Relaxed crystal structures

NaLi3(NH2)4 (I-4), relaxed in HSE06:
{"group": "I-4", "cell": {"a": 5.029, "c": 11.553}, "sites": [["Na", "2a", 0, 0, 0], ["Li", "2c", 0, 0.5, 0.25], ["Li", "4e", 0, 0, 0.2388], ["N", "8g", 0.2336, 0.2602, 0.3509], ["H", "8g", 0.0816, 0.6738, 0.6404], ["H", "8g", 0.1004, 0.2573, 0.4174]]}

LiNH2 (I-4), relaxed in HSE06:
{"group": "I-4", "cell": {"a": 4.971, "c": 10.302}, "sites": [["Li", "2a", 0, 0, 0], ["Li", "2c", 0, 0.5, 0.25], ["Li", "4e", 0, 0, 0.243], ["N", "8g", 0.2458, 0.2714, 0.3653], ["H", "8g", 0.3341, 0.088, 0.3742], ["H", "8g", 0.1129, 0.2732, 0.4405]]}

LiBeN (P21/c), relaxed in HSE06:
{"group": "P2_1/c", "cell": {"a": 4.862, "b": 4.71, "c": 5.763, "beta": 130.69}, "sites": [["Li", "4e", 0.8234, 0.5415, 0.2357], ["Be", "4e", 0.5807, 0.1074, 0.1879], ["N", "4e", 0.6518, 0.3041, 0.452]]}

Li2Be(NH2)4 (I-42m), relaxed in HSE06:
{"group": "I-42m", "cell": {"a": 4.741, "c": 10.138}, "sites": [["Li", "4e", 0, 0, 0.2413], ["Be", "2a", 0, 0, 0], ["N", "8i", 0.2115, 0.2115, 0.1057], ["H", "16j", 0.0811, 0.3199, 0.5868]]}

Li2Be(NH2)4 (C2), relaxed in HSE06:
{"group": "I2", "cell": {"a": 5.06, "b": 9.387, "c": 4.979, "beta": 93.21}, "sites": [["Be", "2a", 0, 0, 0], ["Li", "2b", 0, 0.0056, 0.5], ["Li", "2b", 0, 0.2668, 0.5], ["N", "4c", 0.8226, 0.1147, 0.2025], ["N", "4c", 0.2069, 0.8878, 0.1916], ["H", "4c", 0.63, 0.0854, 0.2098], ["H", "4c", 0.8087, 0.2095, 0.1051], ["H", "4c", 0.3539, 0.9219, 0.3231], ["H", "4c", 0.1322, 0.7967, 0.2661]]}

LiBN2H6 (C2), relaxed in HSE06:
{"group": "I2", "cell": {"a": 4.612, "b": 7.522, "c": 4.903, "beta": 93.89}, "sites": [["B", "2a", 0, 0, 0], ["Li", "2b", 0, 0.2702, 0.5], ["N", "4c", 0.1685, 0.1173, 0.2132], ["H", "4c", 0.157, 0.9, 0.868], ["H", "4c", 0.2815, 0.0401, 0.353], ["H", "4c", 0.3212, 0.1914, 0.1264]]}

LiNH2 (Fddd), relaxed in HSE06:
{"group": "Fddd", "origin": 1, "cell": {"a": 6.759, "b": 10.468, "c": 7.318}, "sites": [["Li", "16f", 0, 0.1182, 0], ["N", "16g", 0, 0, 0.2241], ["H", "32h", 0.0944, 0.9548, 0.311]]}

LiBN2H6 (P1), relaxed in HSE06:
{"group": "P1", "cell": {"a": 4.976, "b": 5.048, "c": 5.112, "alpha": 49.9, "beta": 66.42, "gamma": 86.34}, "sites": [["B", "1a", 0, 0, 0], ["Li", "1a", 0.7375, 0.2381, 0.4999], ["N", "1a", 0.0077, 0.0606, 0.2573], ["N", "1a", 0.3027, 0.931, 0.8344], ["H", "1a", 0.768, 0.7476, 0.1994], ["H", "1a", 0.9663, 0.2687, 0.7262], ["H", "1a", 0.2198, 0.2171, 0.1213], ["H", "1a", -0.0032, 0.8187, 0.4995], ["H", "1a", 0.3285, 0.709, 1.0592], ["H", "1a", 0.2999, 0.8695, 0.6815]]}

Li4H(NH2)3 (P1), relaxed in HSE06:
{"group": "P1", "cell": {"a": 4.96, "b": 4.869, "c": 6.104, "alpha": 64.33, "beta": 64.99, "gamma": 88.44}, "sites": [["Li", "1a", 0, 0, 0], ["Li", "1a", 0.7547, 0.2672, 0.4763], ["Li", "1a", 0.7392, 0.7561, 0.5164], ["Li", "1a", 0.2524, 0.2877, 0.4951], ["N", "1a", 0.8861, 0.9237, 0.7264], ["N", "1a", 0.3899, 0.3604, 0.742], ["N", "1a", 0.6239, 0.1186, 0.2704], ["H", "1a", 0.0666, 0.6248, 0.2878], ["H", "1a", 1.0026, 0.7491, 0.7242], ["H", "1a", 0.2816, 0.4972, 0.8256], ["H", "1a", 0.452, -0.0108, 0.2865], ["H", "1a", 0.6862, 0.8164, 0.8999], ["H", "1a", 0.4569, 0.2203, 0.8832], ["H", "1a", 0.685, 0.3133, 0.0898]]}

Li2BeH(NH2)3 (P1), relaxed in HSE06:
{"group": "P1", "cell": {"a": 4.737, "b": 4.892, "c": 5.628, "alpha": 65.2, "beta": 66.51, "gamma": 91.74}, "sites": [["Be", "1a", 0, 0, 0], ["Li", "1a", 0.9734, 0.5053, -0.0062], ["Li", "1a", 0.7466, 0.218, 0.5287], ["N", "1a", 0.6939, 0.0841, 0.2332], ["N", "1a", 0.0797, 0.6735, 0.2197], ["N", "1a", 0.3179, 0.3109, 0.7598], ["H", "1a", 0.8976, 0.9068, 0.803], ["H", "1a", 0.5171, 0.1386, 0.1764], ["H", "1a", 0.3183, 0.697, 0.1383], ["H", "1a", 0.5769, 0.8852, 0.4247], ["H", "1a", 1.0208, 0.693, 0.4053], ["H", "1a", 0.438, 0.4291, 0.8154], ["H", "1a", 0.3368, 0.4586, 0.5606]]}

Li2BeH(NH2)3 (P1), relaxed in HSE06:
{"group": "P1", "cell": {"a": 4.895, "b": 4.827, "c": 5.686, "alpha": 68.61, "beta": 68.65, "gamma": 94.35}, "sites": [["Be", "1a", 0, 0, 0], ["Li", "1a", 0.9811, 0.4824, 0.0418], ["Li", "1a", 0.6455, 0.1537, 0.604], ["N", "1a", 0.7181, 0.0626, 0.26], ["N", "1a", 0.8403, 0.8705, 0.8285], ["N", "1a", 0.2929, 0.3145, 0.7757], ["H", "1a", 0.1176, 0.7391, 0.1642], ["H", "1a", 0.5309, 0.0664, 0.221], ["H", "1a", 0.628, 0.7328, 0.9457], ["H", "1a", 0.6637, 0.8508, 0.416], ["H", "1a", -0.0521, 0.8145, 0.6686], ["H", "1a", 0.421, 0.4317, 0.8307], ["H", "1a", 0.281, 0.4655, 0.6025]]}

Li3H(NH2)2 (C2), relaxed in HSE06:
{"group": "I2", "cell": {"a": 10.982, "b": 4.641, "c": 3.339, "beta": 96.67}, "sites": [["H", "2a", 0, 0, 0], ["Li", "2b", 0, 0.8126, 0.5], ["Li", "4c", 0.1785, 0.868, 0.0702], ["N", "4c", 0.1607, 0.5809, 0.5053], ["H", "4c", 0.1789, 0.4775, 0.7751], ["H", "4c", 0.1005, 0.4385, 0.3554]]}

Li3H(NH2)2 (P1), relaxed in r2SCAN:
{"group": "P1", "cell": {"a": 3.279, "b": 5.028, "c": 5.895, "alpha": 68.7, "beta": 74.44, "gamma": 88.11}, "sites": [["N", "1a", 0, 0, 0], ["N", "1a", 0.3511, 0.4114, 0.321], ["Li", "1a", 0.512, 0.7622, -0.0103], ["Li", "1a", 0.8747, 0.67, 0.3699], ["Li", "1a", 0.1302, 1.0281, 0.6276], ["H", "1a", 0.6518, 0.8153, 0.6331], ["H", "1a", 0.744, 0.0889, 0.0791], ["H", "1a", 0.2132, 0.1747, 0.9137], ["H", "1a", 0.6163, 0.3079, 0.35], ["H", "1a", 0.266, 0.322, 0.208]]}

Li4H(NH2)3 (C2), relaxed in HSE06:
{"group": "C2", "cell": {"a": 6.695, "b": 7.516, "c": 5.796, "beta": 121.03}, "sites": [["Li", "4c", 0.1357, 0.995, 0.2479], ["Li", "4c", 0.381, 0.2391, 0.249], ["N", "2a", 0, 0.2074, 0], ["H", "2a", 0, 0.7955, 0], ["N", "2b", 0, 0.5237, 0.5], ["N", "2b", 0, 0.9584, 0.5], ["H", "4c", 0.0438, 0.2907, 0.8948], ["H", "4c", 0.4497, 0.9394, 0.598], ["H", "4c", 0.6332, 0.5431, 0.6184]]}

Li4H(NH2)3 (Pmm2), relaxed in HSE06:
{"group": "Pmm2", "cell": {"a": 5.077, "b": 5.196, "c": 4.955}, "sites": [["Li", "4i", 0.2713, 0.2582, 0], ["H", "1a", 0, 0, 0.897], ["N", "1d", 0.5, 0.5, 0.775], ["N", "1c", 0.5, 0, 0.2064], ["N", "1b", 0, 0.5, 0.1872], ["H", "2f", 0.3488, 0.5, 0.6396], ["H", "2e", 0.3483, 0, 0.3414], ["H", "2g", 0, 0.3503, 0.3206]]}

Li4H(NH2)3 (P1), relaxed in HSE06:
{"group": "P1", "cell": {"a": 4.87, "b": 4.92, "c": 4.951, "alpha": 91.86, "beta": 90.65, "gamma": 90.99}, "sites": [["H", "1a", 0, 0, 0], ["Li", "1a", 0.2513, 0.1961, 0.287], ["Li", "1a", 0.2506, 0.2066, 0.7775], ["Li", "1a", 0.7385, 0.2201, 0.8152], ["Li", "1a", 0.7591, 0.7089, 0.8033], ["N", "1a", 0.4807, 0.4572, 0.0254], ["N", "1a", 0.5114, -0.0246, 0.5581], ["N", "1a", -0.0122, 0.423, 0.5589], ["H", "1a", 0.3385, 0.6047, 0.0014], ["H", "1a", 0.5709, 0.5159, 0.2045], ["H", "1a", 0.4063, 0.7951, 0.5469], ["H", "1a", 0.6384, -0.038, 0.3961], ["H", "1a", 0.0603, 0.6013, 0.4867], ["H", "1a", 0.8525, 0.3595, 0.4109]]}
